Relaxed structures from a DFT study of In on Si's site at the C core of the basal 90° Shockley partial in SiC (P63mc)

They can include metastable forms and reference structures, such as a clean host or a free molecule. Learned potentials proposed many of the starting structures, and made any amorphous part.

The defect in the dipole's cell (C448InSi447, charge +1), relaxed in r2SCAN:
896
Lattice="19.5527 -20.1928 -1.5565 17.7566 20.1928 1.5522 0 0 12.3107" pbc="T T T"
C 8.89 -5.506 -0.068
C 17.566 -17.966 -0.013
Si 19.359 -17.343 -0.009
C 19.449 -15.45 -0.008
Si 15.938 -14.793 -0.01
Si 21.24 -14.825 -0.008
C 15.969 -12.904 -0.01
C 21.282 -12.922 -0.009
Si 14.206 -12.272 -0.012
Si 19.512 -12.288 -0.01
Si 24.849 -12.303 -0.017
C 14.205 -10.401 -0.013
C 19.52 -10.396 -0.01
C 24.863 -10.393 -0.011
Si 12.43 -9.789 -0.016
Si 17.743 -9.766 -0.011
Si 23.082 -9.755 -0.01
Si 28.434 -9.761 -0.013
C 12.413 -7.916 -0.022
C 17.722 -7.873 -0.011
C 23.075 -7.844 -0.008
C 28.442 -7.83 -0.007
Si 8.883 -7.354 -0.038
Si 14.173 -7.283 -0.015
Si 19.491 -7.242 -0.01
Si 24.858 -7.201 -0.007
Si 30.234 -7.209 -0.016
C 14.134 -5.408 -0.012
C 19.439 -5.352 -0.009
C 24.83 -5.286 -0.003
C 30.259 -5.289 -0.02
Si 10.647 -4.892 -0.024
Si 5.405 -4.815 -0.025
Si 15.879 -4.75 -0.009
Si 21.203 -4.708 -0.009
Si 32.079 -4.693 -0.011
Si 26.619 -4.625 0.03
C 10.66 -3.064 -0.017
C 5.485 -2.929 -0.023
C 15.783 -2.86 -0.003
C 21.092 -2.812 -0.012
C 32.157 -2.785 -0.016
Si 13.999 -2.258 -0.003
Si 3.783 -2.242 0.01
Si 19.271 -2.2 -0.007
Si 24.649 -2.124 0.011
Si 30.372 -2.115 -0.028
C 13.805 -0.372 0.02
C 19.067 -0.314 -0.004
C 35.994 -0.306 -0.005
C 26.566 -2.685 0.087
C 4.045 -0.35 0.072
Si 5.926 0.241 0.123
Si 12.017 0.225 0.055
Si 27.183 0.546 0.354
Si 9.439 0.168 1.143
C 9.114 2.009 1.213
C 8.07 -3.028 1.35
Si 25.07 0.538 1.417
C 20.21 -17.984 1.535
Si 22.017 -17.366 1.541
C 22.113 -15.469 1.533
C 16.802 -15.432 1.528
Si 23.918 -14.853 1.53
Si 18.582 -14.808 1.529
C 13.325 -12.881 1.528
C 18.621 -12.913 1.529
C 23.954 -12.937 1.527
Si 16.857 -12.28 1.527
Si 22.178 -12.296 1.529
C 11.55 -10.409 1.525
C 16.86 -10.398 1.527
C 22.19 -10.394 1.529
C 27.541 -10.404 1.527
Si 9.773 -9.805 1.521
Si 15.085 -9.775 1.526
Si 20.408 -9.763 1.529
Si 25.76 -9.754 1.528
C 9.765 -7.942 1.508
C 15.064 -7.893 1.524
C 20.392 -7.862 1.529
C 25.762 -7.83 1.531
Si 11.531 -7.325 1.523
Si 16.826 -7.257 1.528
Si 22.167 -7.226 1.53
Si 27.549 -7.191 1.536
C 6.255 -5.457 1.512
C 11.511 -5.465 1.526
C 16.776 -5.372 1.53
C 22.121 -5.33 1.531
C 27.556 -5.268 1.546
Si 8.028 -4.878 1.451
Si 13.246 -4.79 1.525
Si 18.53 -4.728 1.531
Si 23.893 -4.679 1.534
Si 29.382 -4.661 1.533
C 2.876 -2.881 1.536
C 13.177 -2.902 1.536
C 18.419 -2.834 1.533
C 23.781 -2.782 1.534
C 29.45 -2.76 1.533
Si 6.368 -2.36 1.52
Si 11.408 -2.318 1.515
Si 16.617 -2.219 1.539
Si 21.943 -2.178 1.532
Si 33.11 -2.178 1.528
C 1.324 -0.323 1.549
C 21.704 -0.294 1.529
C 33.344 -0.283 1.506
Si 19.9 0.329 1.538
Si 35.153 0.337 1.527
Si 29.926 0.402 1.519
C 3.301 2.188 1.538
C 14.4 2.176 1.546
C 19.733 2.22 1.54
Si 10.796 2.742 1.476
Si 5.123 2.78 1.544
Si 16.166 2.821 1.544
Si 21.473 2.868 1.539
Si 31.856 2.899 1.544
C 5.247 4.691 1.546
C 10.692 4.654 1.535
C 16.076 4.712 1.542
C 21.401 4.75 1.544
C 31.918 4.781 1.543
Si 7.055 5.337 1.518
Si 12.474 5.312 1.539
Si 17.844 5.356 1.542
Si 23.148 5.407 1.549
Si 28.427 5.463 1.547
C 12.449 7.226 1.541
C 7.071 7.255 1.522
C 17.802 7.25 1.542
C 23.121 7.283 1.545
C 28.427 7.324 1.542
Si 10.663 7.864 1.539
Si 16.016 7.87 1.543
Si 21.343 7.888 1.543
Si 26.652 7.919 1.546
C 10.662 9.78 1.541
C 16.008 9.764 1.544
C 21.33 9.765 1.541
C 26.644 9.778 1.536
Si 14.23 10.401 1.544
Si 19.558 10.395 1.543
Si 24.867 10.384 1.538
C 24.866 12.25 1.532
C 14.25 12.308 1.547
C 19.571 12.285 1.544
Si 16.039 12.927 1.547
Si 21.346 12.897 1.54
C 16.091 14.823 1.549
C 21.386 14.777 1.54
Si 17.887 15.447 1.548
Si 27.657 -2.103 1.601
C 11.176 -0.436 1.573
C 16.405 -0.333 1.556
Si 3.13 0.295 1.566
Si 14.584 0.283 1.577
C 30.08 2.29 1.556
C 24.917 2.384 1.551
Si 26.664 2.999 1.598
C 26.666 4.848 1.571
C 17.995 17.344 1.553
Si 16.248 17.991 1.552
C 28.152 -0.242 1.718
C 6.733 -0.522 1.76
C 8.276 -0.519 2.438
Si 8.811 -2.359 2.89
In 7.886 2.69 2.863
Si 8.883 -7.339 3.042
C 8.879 -5.478 3.015
Si 10.619 -4.831 3.044
C 10.578 -2.935 3.048
Si 24.685 -2.126 3.044
C 30.796 -0.25 3.018
C 24.414 -0.24 3.002
Si 22.554 0.362 3.049
C 17.562 -17.965 3.068
Si 19.354 -17.342 3.073
C 19.446 -15.449 3.07
Si 15.948 -14.78 3.068
Si 21.238 -14.824 3.07
C 15.975 -12.897 3.068
C 21.28 -12.921 3.068
Si 14.209 -12.274 3.068
Si 19.51 -12.288 3.068
Si 24.85 -12.301 3.067
C 14.207 -10.403 3.066
C 19.52 -10.396 3.068
C 24.863 -10.391 3.068
Si 12.433 -9.793 3.063
Si 17.742 -9.767 3.067
Si 23.082 -9.754 3.068
Si 28.434 -9.759 3.068
C 12.419 -7.925 3.057
C 17.721 -7.874 3.067
C 23.075 -7.843 3.069
C 28.442 -7.829 3.076
Si 14.175 -7.284 3.061
Si 19.49 -7.243 3.068
Si 24.858 -7.202 3.07
Si 30.235 -7.208 3.077
C 14.136 -5.407 3.062
C 19.438 -5.353 3.07
C 24.832 -5.289 3.07
C 30.26 -5.289 3.085
Si 5.405 -4.821 3.06
Si 15.877 -4.748 3.068
Si 21.201 -4.71 3.07
Si 32.085 -4.7 3.075
Si 26.621 -4.627 3.075
C 5.486 -2.944 3.067
C 15.777 -2.854 3.075
C 21.087 -2.816 3.07
C 32.175 -2.801 3.079
C 26.573 -2.689 3.075
Si 3.764 -2.265 3.079
Si 13.986 -2.249 3.08
Si 19.269 -2.201 3.073
Si 30.404 -2.121 3.071
C 3.928 -0.383 3.112
C 13.71 -0.368 3.133
C 19.059 -0.316 3.072
C 35.987 -0.305 3.077
Si 5.702 0.21 3.146
Si 0.491 0.318 3.095
Si 17.257 0.311 3.084
Si 32.555 0.367 3.056
C 5.825 2.053 3.09
C 11.676 2.115 3.08
C 17.082 2.203 3.08
C 22.36 2.247 3.08
C 32.701 2.257 3.078
C 27.526 2.376 3.144
Si 13.467 2.78 3.085
Si 18.833 2.844 3.078
Si 24.072 2.934 3.101
Si 34.479 2.873 3.078
Si 29.277 3.003 3.09
C 13.385 4.68 3.081
C 18.748 4.73 3.08
C 7.969 4.849 3.065
C 24.034 4.802 3.098
C 29.299 4.851 3.082
Si 9.772 5.316 3.073
Si 15.163 5.335 3.081
Si 20.504 5.376 3.081
Si 25.783 5.45 3.105
Si 31.07 5.44 3.082
C 9.78 7.239 3.079
C 15.127 7.238 3.082
C 20.466 7.263 3.082
C 25.771 7.313 3.089
Si 7.981 7.864 3.078
Si 13.337 7.859 3.082
Si 18.685 7.878 3.081
Si 23.995 7.906 3.084
Si 29.311 7.923 3.081
C 13.333 9.767 3.084
C 18.673 9.764 3.081
C 23.984 9.771 3.078
Si 11.555 10.42 3.083
Si 16.899 10.398 3.083
Si 22.211 10.391 3.079
C 11.568 12.345 3.086
C 16.917 12.296 3.085
C 22.216 12.27 3.078
Si 13.366 12.949 3.085
Si 18.697 12.915 3.083
Si 23.989 12.868 3.071
C 18.748 14.804 3.086
C 13.408 14.851 3.086
Si 20.533 15.421 3.081
Si 15.219 15.464 3.087
C 15.32 17.365 3.089
Si 18.901 17.974 3.093
Si 11.832 0.216 3.172
Si 27.863 0.571 3.429
Si 8.323 0.177 4.262
Si 8.019 -4.869 4.55
C 8.055 -3.003 4.485
Si 29.978 0.543 4.488
C 20.204 -17.98 4.617
Si 22.007 -17.36 4.623
C 22.11 -15.465 4.61
C 16.8 -15.434 4.608
Si 23.914 -14.85 4.601
Si 18.581 -14.809 4.61
C 13.322 -12.887 4.606
C 18.621 -12.913 4.608
C 23.949 -12.938 4.603
Si 16.857 -12.28 4.607
Si 22.176 -12.296 4.607
C 11.55 -10.409 4.601
C 16.86 -10.397 4.607
C 22.19 -10.394 4.607
C 27.541 -10.401 4.607
Si 9.774 -9.806 4.596
Si 15.085 -9.773 4.604
Si 20.409 -9.762 4.607
Si 25.76 -9.753 4.607
C 9.766 -7.943 4.58
C 15.064 -7.891 4.602
C 20.394 -7.86 4.607
C 25.761 -7.829 4.61
Si 11.529 -7.321 4.587
Si 16.826 -7.256 4.605
Si 22.17 -7.224 4.608
Si 27.544 -7.182 4.615
C 6.256 -5.462 4.593
C 11.508 -5.455 4.579
C 16.775 -5.371 4.607
C 22.128 -5.325 4.609
C 27.534 -5.245 4.625
Si 13.25 -4.797 4.6
Si 18.529 -4.728 4.609
Si 23.904 -4.673 4.608
Si 29.337 -4.612 4.61
C 2.878 -2.876 4.624
C 13.185 -2.916 4.609
C 18.417 -2.834 4.611
C 23.815 -2.766 4.6
C 29.334 -2.633 4.606
Si 11.419 -2.362 4.618
Si 6.367 -2.307 4.602
Si 16.617 -2.218 4.614
Si 21.954 -2.176 4.603
Si 33.122 -2.178 4.61
C 1.338 -0.323 4.646
C 16.416 -0.332 4.621
C 21.707 -0.294 4.583
C 33.347 -0.284 4.607
Si 14.605 0.286 4.636
Si 19.899 0.329 4.603
Si 35.151 0.337 4.618
Si 25.118 0.393 4.594
C 14.411 2.179 4.621
C 19.729 2.22 4.616
C 24.961 2.286 4.63
C 30.134 2.389 4.621
Si 10.732 2.686 4.616
Si 5.14 2.772 4.642
Si 16.172 2.825 4.619
Si 21.467 2.868 4.616
Si 31.889 2.94 4.619
C 10.664 4.622 4.615
C 5.251 4.685 4.623
C 16.08 4.714 4.619
C 21.398 4.751 4.62
C 26.664 4.836 4.646
C 31.937 4.809 4.619
Si 7.058 5.333 4.607
Si 12.462 5.297 4.619
Si 17.846 5.357 4.619
Si 23.143 5.419 4.626
Si 28.426 5.453 4.63
C 12.442 7.217 4.621
C 7.071 7.254 4.628
C 17.803 7.251 4.62
C 23.117 7.291 4.623
C 28.427 7.318 4.622
Si 10.661 7.866 4.619
Si 16.017 7.87 4.62
Si 21.341 7.892 4.621
Si 26.652 7.918 4.624
C 10.661 9.781 4.625
C 16.008 9.765 4.621
C 21.328 9.767 4.619
C 26.644 9.776 4.614
Si 14.23 10.403 4.622
Si 19.557 10.396 4.62
Si 24.869 10.386 4.615
C 14.25 12.311 4.624
C 19.569 12.285 4.622
C 24.867 12.256 4.609
Si 16.039 12.928 4.624
Si 21.344 12.896 4.619
C 16.091 14.823 4.626
C 21.384 14.776 4.62
Si 17.887 15.447 4.626
C 17.994 17.345 4.632
Si 16.245 17.991 4.63
Si 27.385 -2.075 4.668
C 6.585 -0.412 4.68
Si 3.154 0.292 4.671
C 8.918 1.98 4.695
C 3.313 2.185 4.657
Si 26.667 2.98 4.671
C 11.034 -0.529 4.83
C 26.896 -0.235 4.781
C 9.509 -0.543 5.488
Si 8.964 -2.4 5.967
C 17.564 -17.965 6.146
C 19.448 -15.449 6.149
Si 15.938 -14.792 6.145
Si 21.239 -14.823 6.149
C 15.969 -12.904 6.145
C 21.28 -12.921 6.147
Si 14.206 -12.272 6.144
Si 19.511 -12.287 6.146
Si 24.852 -12.312 6.141
C 14.204 -10.4 6.142
C 19.52 -10.396 6.145
C 24.866 -10.399 6.145
Si 12.43 -9.788 6.139
Si 17.743 -9.765 6.144
Si 23.084 -9.758 6.145
Si 28.435 -9.76 6.145
C 12.413 -7.915 6.133
C 17.722 -7.873 6.144
C 23.077 -7.845 6.147
C 28.443 -7.83 6.149
Si 8.883 -7.353 6.117
Si 14.173 -7.282 6.141
Si 19.491 -7.242 6.146
Si 24.858 -7.201 6.149
Si 30.235 -7.208 6.141
C 8.889 -5.503 6.087
C 14.132 -5.405 6.143
C 19.439 -5.351 6.147
C 30.258 -5.288 6.136
Si 10.643 -4.886 6.132
Si 5.405 -4.815 6.131
Si 15.878 -4.749 6.146
Si 21.203 -4.709 6.146
Si 32.079 -4.693 6.145
C 10.651 -3.049 6.14
C 5.484 -2.929 6.133
C 21.092 -2.812 6.144
C 32.157 -2.785 6.14
Si 19.271 -2.2 6.148
Si 30.372 -2.115 6.128
C 24.256 -0.261 6.105
C 30.637 -0.22 6.082
Si 22.498 0.356 6.132
Si 32.496 0.374 6.128
Si 7.946 2.723 6.131
C 7.96 4.647 6.135
Si 9.764 5.284 6.149
Si 19.356 -17.341 6.153
C 24.83 -5.287 6.153
Si 26.618 -4.625 6.185
C 15.779 -2.858 6.153
C 26.566 -2.685 6.242
Si 13.994 -2.255 6.155
Si 3.782 -2.242 6.164
Si 24.65 -2.124 6.167
C 13.796 -0.368 6.179
C 4.045 -0.349 6.225
C 19.066 -0.314 6.151
C 35.994 -0.306 6.154
Si 12.007 0.23 6.224
Si 0.484 0.322 6.172
Si 17.25 0.311 6.163
C 6.088 2.137 6.185
C 11.722 2.123 6.155
C 17.079 2.203 6.16
C 22.353 2.247 6.151
C 32.69 2.257 6.156
C 27.515 2.357 6.222
Si 13.489 2.796 6.157
Si 18.832 2.842 6.157
Si 24.068 2.938 6.152
Si 34.475 2.87 6.16
Si 29.268 2.956 6.175
C 13.393 4.689 6.158
C 18.747 4.729 6.159
C 24.032 4.803 6.158
C 29.293 4.823 6.168
Si 15.168 5.339 6.157
Si 20.504 5.374 6.16
Si 25.783 5.448 6.178
Si 31.063 5.43 6.16
C 9.76 7.214 6.154
C 15.129 7.24 6.159
C 20.466 7.262 6.16
C 25.771 7.311 6.165
Si 7.977 7.874 6.157
Si 13.339 7.859 6.158
Si 18.685 7.878 6.159
Si 23.995 7.906 6.161
Si 29.311 7.924 6.158
C 13.336 9.765 6.16
C 18.673 9.764 6.16
C 23.984 9.771 6.155
Si 11.557 10.416 6.163
Si 16.898 10.398 6.161
Si 22.211 10.391 6.157
C 11.574 12.334 6.166
C 16.916 12.296 6.162
C 22.217 12.269 6.156
Si 13.369 12.947 6.165
Si 18.697 12.916 6.161
Si 23.99 12.866 6.15
C 13.414 14.848 6.168
C 18.748 14.805 6.164
Si 20.533 15.424 6.163
Si 15.222 15.463 6.166
C 15.326 17.363 6.17
Si 18.902 17.974 6.176
Si 5.925 0.239 6.275
Si 27.183 0.546 6.509
Si 9.413 0.203 7.363
C 8.067 -3.03 7.511
Si 8.027 -4.881 7.609
Si 25.07 0.538 7.573
C 8.975 2.095 7.592
C 20.22 -17.981 7.691
Si 22.033 -17.363 7.695
C 22.115 -15.467 7.689
C 16.8 -15.431 7.684
Si 23.918 -14.853 7.684
Si 18.581 -14.806 7.685
C 13.325 -12.881 7.683
C 18.62 -12.911 7.684
C 23.952 -12.94 7.682
Si 16.856 -12.28 7.683
Si 22.178 -12.296 7.684
C 11.549 -10.409 7.679
C 16.859 -10.397 7.682
C 22.191 -10.395 7.685
C 27.541 -10.409 7.682
Si 9.773 -9.805 7.676
Si 15.085 -9.775 7.681
Si 20.409 -9.763 7.684
Si 25.761 -9.758 7.684
C 9.765 -7.942 7.663
C 15.064 -7.893 7.678
C 20.393 -7.863 7.685
C 25.762 -7.833 7.687
Si 11.53 -7.324 7.677
Si 16.826 -7.257 7.682
Si 22.168 -7.228 7.686
Si 27.549 -7.191 7.692
C 6.254 -5.457 7.668
C 11.509 -5.461 7.679
C 16.776 -5.372 7.685
C 22.121 -5.331 7.687
C 27.556 -5.268 7.702
Si 13.244 -4.787 7.681
Si 18.53 -4.728 7.686
Si 23.893 -4.68 7.689
Si 29.382 -4.661 7.689
C 2.882 -2.873 7.696
C 13.171 -2.897 7.692
C 18.419 -2.834 7.688
C 23.781 -2.782 7.69
C 29.45 -2.759 7.689
Si 6.366 -2.36 7.678
Si 11.399 -2.311 7.679
Si 16.617 -2.218 7.694
Si 21.943 -2.178 7.687
Si 33.11 -2.178 7.684
C 11.162 -0.422 7.741
C 1.335 -0.319 7.708
C 16.405 -0.332 7.711
C 21.704 -0.294 7.684
C 33.344 -0.282 7.662
Si 3.146 0.301 7.724
Si 14.584 0.284 7.735
Si 19.901 0.329 7.693
Si 35.152 0.338 7.685
Si 29.925 0.402 7.674
C 3.341 2.192 7.71
C 14.402 2.177 7.705
C 19.735 2.22 7.694
C 30.08 2.29 7.712
C 24.917 2.384 7.706
Si 5.173 2.795 7.704
Si 10.765 2.759 7.676
Si 16.168 2.822 7.7
Si 21.473 2.868 7.694
Si 31.855 2.899 7.699
C 5.246 4.696 7.697
C 10.694 4.659 7.69
C 16.077 4.712 7.698
C 21.401 4.75 7.699
C 26.666 4.848 7.726
C 31.918 4.782 7.699
Si 7.055 5.309 7.675
Si 12.476 5.315 7.697
Si 17.844 5.356 7.697
Si 23.149 5.407 7.704
Si 28.427 5.463 7.702
C 7.078 7.231 7.69
C 12.447 7.226 7.698
C 17.803 7.251 7.698
C 23.121 7.284 7.701
C 28.426 7.324 7.697
Si 10.656 7.853 7.696
Si 16.016 7.87 7.699
Si 21.343 7.889 7.698
Si 26.652 7.92 7.701
C 10.66 9.773 7.7
C 16.009 9.764 7.7
C 21.33 9.765 7.696
C 26.644 9.778 7.691
Si 14.231 10.401 7.701
Si 19.558 10.396 7.698
Si 24.867 10.385 7.693
C 14.251 12.308 7.703
C 19.571 12.285 7.699
C 24.866 12.251 7.688
Si 16.039 12.927 7.702
Si 21.346 12.897 7.696
C 16.091 14.823 7.705
C 21.386 14.777 7.697
Si 17.887 15.447 7.705
C 17.995 17.343 7.712
Si 16.248 17.991 7.709
Si 27.657 -2.103 7.756
Si 26.664 2.999 7.753
C 6.741 -0.526 7.909
C 28.152 -0.242 7.873
C 8.274 -0.535 8.617
Si 8.807 -2.363 9.056
Si 7.939 2.72 9.127
C 17.561 -17.964 9.22
Si 19.354 -17.34 9.223
C 19.446 -15.448 9.224
Si 15.948 -14.779 9.224
Si 21.238 -14.822 9.225
C 15.975 -12.897 9.223
C 21.279 -12.921 9.223
Si 14.209 -12.274 9.223
Si 19.51 -12.288 9.223
Si 24.855 -12.315 9.219
C 14.207 -10.403 9.22
C 19.52 -10.396 9.223
C 24.868 -10.401 9.223
Si 12.433 -9.793 9.217
Si 17.742 -9.767 9.222
Si 23.085 -9.759 9.223
Si 28.435 -9.761 9.222
C 12.419 -7.926 9.211
C 17.721 -7.874 9.222
C 23.077 -7.846 9.224
C 28.442 -7.83 9.23
Si 8.883 -7.341 9.197
Si 14.175 -7.284 9.215
Si 19.49 -7.243 9.223
Si 24.859 -7.203 9.225
Si 30.235 -7.208 9.232
C 8.878 -5.483 9.17
C 14.136 -5.408 9.215
C 19.438 -5.353 9.225
C 24.832 -5.29 9.225
C 30.26 -5.289 9.24
Si 5.406 -4.82 9.218
Si 10.618 -4.833 9.201
Si 15.877 -4.748 9.223
Si 21.202 -4.71 9.225
Si 32.084 -4.7 9.23
Si 26.621 -4.627 9.23
C 5.491 -2.943 9.225
C 10.575 -2.939 9.206
C 15.777 -2.855 9.229
C 21.087 -2.816 9.225
C 32.174 -2.801 9.235
C 26.573 -2.69 9.231
Si 3.78 -2.25 9.235
Si 13.987 -2.25 9.236
Si 19.27 -2.201 9.228
Si 24.685 -2.126 9.199
Si 30.404 -2.121 9.226
C 19.061 -0.316 9.227
C 30.794 -0.25 9.173
C 35.991 -0.303 9.232
C 24.415 -0.24 9.157
Si 17.259 0.311 9.238
Si 22.554 0.362 9.205
Si 32.554 0.368 9.212
C 6.063 2.129 9.225
C 11.679 2.116 9.237
C 17.088 2.203 9.233
C 22.36 2.247 9.235
C 32.699 2.257 9.233
Si 13.469 2.781 9.242
Si 18.836 2.845 9.232
Si 34.476 2.874 9.234
Si 29.276 3.003 9.245
C 7.955 4.641 9.19
C 13.386 4.679 9.236
C 18.749 4.73 9.235
C 29.299 4.851 9.237
Si 9.762 5.276 9.226
Si 15.164 5.335 9.238
Si 20.505 5.376 9.237
Si 31.07 5.44 9.237
C 9.76 7.206 9.234
C 15.126 7.238 9.238
C 20.467 7.263 9.237
C 25.771 7.313 9.244
Si 7.979 7.86 9.231
Si 13.336 7.859 9.239
Si 18.686 7.879 9.236
Si 23.995 7.906 9.239
Si 29.311 7.923 9.236
C 13.334 9.766 9.24
C 18.674 9.765 9.237
C 23.984 9.771 9.233
Si 11.555 10.417 9.239
Si 16.899 10.398 9.238
Si 22.211 10.391 9.235
C 11.568 12.343 9.242
C 16.918 12.297 9.24
C 22.216 12.269 9.234
Si 13.366 12.948 9.241
Si 18.698 12.916 9.239
Si 23.989 12.867 9.227
C 18.75 14.806 9.241
C 13.408 14.851 9.242
Si 20.535 15.425 9.239
Si 15.219 15.465 9.243
C 15.319 17.365 9.245
C 3.968 -0.352 9.266
C 13.712 -0.368 9.289
Si 5.764 0.238 9.302
Si 11.835 0.216 9.337
Si 0.497 0.321 9.25
C 27.525 2.376 9.3
Si 24.072 2.934 9.256
C 24.034 4.802 9.254
Si 25.783 5.45 9.26
Si 18.905 17.977 9.25
Si 27.862 0.571 9.584
Si 8.345 0.204 10.437
C 8.051 -3.019 10.64
Si 29.978 0.543 10.644
C 8.803 2.069 10.626
C 9.766 -7.945 10.736
Si 11.53 -7.323 10.741
C 6.254 -5.466 10.749
C 11.51 -5.461 10.732
Si 8.017 -4.875 10.705
C 21.708 -0.294 10.738
Si 25.118 0.393 10.75
C 20.207 -17.98 10.758
Si 22.011 -17.361 10.76
C 22.112 -15.466 10.761
C 16.8 -15.434 10.762
Si 23.918 -14.853 10.761
Si 18.581 -14.809 10.764
C 13.322 -12.888 10.762
C 18.621 -12.913 10.763
C 23.951 -12.94 10.757
Si 16.857 -12.28 10.763
Si 22.177 -12.297 10.761
C 11.55 -10.409 10.757
C 16.86 -10.397 10.762
C 22.191 -10.395 10.762
C 27.541 -10.405 10.756
Si 9.774 -9.807 10.751
Si 15.085 -9.774 10.759
Si 20.41 -9.762 10.762
Si 25.761 -9.755 10.761
C 15.064 -7.891 10.757
C 20.394 -7.861 10.762
C 25.761 -7.83 10.764
Si 16.826 -7.257 10.76
Si 22.17 -7.225 10.763
Si 27.544 -7.183 10.769
C 16.775 -5.372 10.762
C 22.128 -5.326 10.763
C 27.534 -5.245 10.78
Si 13.252 -4.801 10.755
Si 18.529 -4.728 10.764
Si 23.904 -4.673 10.763
Si 29.337 -4.612 10.765
C 2.885 -2.868 10.775
C 13.19 -2.923 10.762
C 18.419 -2.835 10.766
C 23.815 -2.766 10.755
C 29.333 -2.633 10.761
Si 11.425 -2.371 10.774
Si 6.374 -2.303 10.761
Si 16.619 -2.219 10.769
Si 21.955 -2.177 10.758
Si 33.122 -2.178 10.765
Si 27.385 -2.075 10.823
C 6.596 -0.407 10.843
C 1.349 -0.319 10.797
C 16.42 -0.334 10.775
C 33.347 -0.283 10.762
Si 3.173 0.296 10.824
Si 14.612 0.285 10.789
Si 19.9 0.329 10.758
Si 35.151 0.338 10.772
C 3.358 2.187 10.793
C 14.426 2.178 10.768
C 19.73 2.22 10.771
C 24.96 2.287 10.785
C 30.133 2.388 10.777
Si 10.701 2.678 10.752
Si 5.198 2.78 10.791
Si 16.179 2.825 10.77
Si 21.467 2.868 10.772
Si 31.888 2.94 10.775
Si 26.667 2.98 10.827
C 10.661 4.614 10.77
C 5.254 4.685 10.778
C 16.082 4.714 10.774
C 21.399 4.751 10.775
C 26.664 4.836 10.802
C 31.936 4.809 10.775
Si 7.065 5.29 10.756
Si 12.459 5.293 10.774
Si 17.847 5.358 10.774
Si 23.143 5.419 10.781
Si 28.426 5.453 10.785
C 7.081 7.219 10.766
C 12.439 7.213 10.775
C 17.804 7.252 10.775
C 23.118 7.291 10.778
C 28.427 7.318 10.777
Si 10.655 7.852 10.774
Si 16.018 7.87 10.775
Si 21.341 7.891 10.776
Si 26.652 7.918 10.78
C 10.659 9.772 10.776
C 16.009 9.765 10.776
C 21.328 9.767 10.774
C 26.644 9.776 10.769
Si 14.231 10.403 10.777
Si 19.557 10.396 10.776
Si 24.869 10.386 10.77
C 14.251 12.311 10.779
C 19.57 12.285 10.777
C 24.867 12.254 10.765
Si 16.04 12.929 10.779
Si 21.345 12.896 10.774
C 16.092 14.824 10.781
C 21.385 14.777 10.775
Si 17.888 15.449 10.781
C 17.997 17.348 10.787
Si 16.247 17.993 10.786
C 26.896 -0.235 10.936
C 11.044 -0.543 10.977
C 9.499 -0.588 11.63
Si 8.979 -2.401 12.105
C 30.637 -0.22 12.237
Si 7.978 2.703 12.21
C 24.256 -0.261 12.261
Si 0.485 0.321 12.321
Si 17.251 0.31 12.318
Si 22.497 0.356 12.287
Si 32.496 0.374 12.282
C 6.097 2.135 12.348
C 11.75 2.117 12.272
C 17.08 2.202 12.315
C 22.353 2.247 12.307
C 32.69 2.257 12.311
Si 13.499 2.794 12.295
Si 18.833 2.842 12.313
Si 24.068 2.938 12.307
Si 34.476 2.87 12.314
Si 29.268 2.956 12.331
C 7.963 4.635 12.296
C 13.395 4.688 12.31
C 18.748 4.729 12.314
C 24.032 4.803 12.313
C 29.293 4.823 12.323
Si 9.764 5.278 12.308
Si 15.168 5.34 12.311
Si 20.504 5.374 12.315
Si 25.783 5.447 12.333
Si 31.063 5.43 12.316
C 9.761 7.211 12.313
C 15.13 7.241 12.313
C 20.467 7.262 12.315
C 25.771 7.311 12.321
Si 7.98 7.869 12.304
Si 13.338 7.857 12.312
Si 18.685 7.879 12.315
Si 23.995 7.905 12.317
Si 29.311 7.923 12.314
C 13.336 9.765 12.314
C 18.673 9.765 12.315
C 23.984 9.77 12.311
Si 11.557 10.415 12.314
Si 16.899 10.398 12.316
Si 22.211 10.39 12.312
C 11.575 12.334 12.318
C 16.917 12.297 12.317
C 22.216 12.268 12.311
Si 13.369 12.947 12.32
Si 18.698 12.917 12.316
Si 23.989 12.863 12.306
C 13.414 14.848 12.323
C 18.75 14.807 12.318
Si 20.536 15.428 12.317
Si 15.222 15.464 12.321
C 15.326 17.363 12.324
Si 18.907 17.978 12.33
C 27.514 2.357 12.377
